Relaxed crystal structures

InSiAs (Imm2), relaxed in r2SCAN+rVV10:
{"group": "Imm2", "cell": {"a": 4.079, "b": 12.426, "c": 5.942}, "sites": [["In", "4d", 0, 0.1576, 0], ["Si", "2a", 0, 0, 0.2834], ["Si", "2b", 0, 0.5, 0.9952], ["As", "4d", 0, 0.3431, 0.2215]]}

InGeAs (Imm2), relaxed in r2SCAN+rVV10:
{"group": "Imm2", "cell": {"a": 4.166, "b": 12.626, "c": 6.001}, "sites": [["In", "4d", 0, 0.1617, 0], ["Ge", "2a", 0, 0, 0.2739], ["Ge", "2b", 0, 0.5, 0.9986], ["As", "4d", 0, 0.3407, 0.2313]]}

InSnAs (Imm2), relaxed in r2SCAN+rVV10:
{"group": "Imm2", "cell": {"a": 4.423, "b": 13.227, "c": 6.244}, "sites": [["In", "4d", 0, 0.1718, 0], ["Sn", "2a", 0, 0, 0.2607], ["Sn", "2b", 0, 0.5, 1.0302], ["As", "4d", 0, 0.3315, 0.2578]]}

GaGeAs (Imm2), relaxed in r2SCAN+rVV10:
{"group": "Imm2", "cell": {"a": 3.998, "b": 12.017, "c": 5.656}, "sites": [["Ga", "4d", 0, 0.1645, 0], ["Ge", "2a", 0, 0, 0.2514], ["Ge", "2b", 0, 0.5, 0.9982], ["As", "4d", 0, 0.3331, 0.2466]]}

GaSiAs (Imm2), relaxed in r2SCAN+rVV10:
{"group": "Imm2", "cell": {"a": 3.932, "b": 11.843, "c": 5.586}, "sites": [["Ga", "4d", 0, 0.1609, 0], ["Si", "2a", 0, 0, 0.2604], ["Si", "2b", 0, 0.5, 0.9942], ["As", "4d", 0, 0.3359, 0.2382]]}
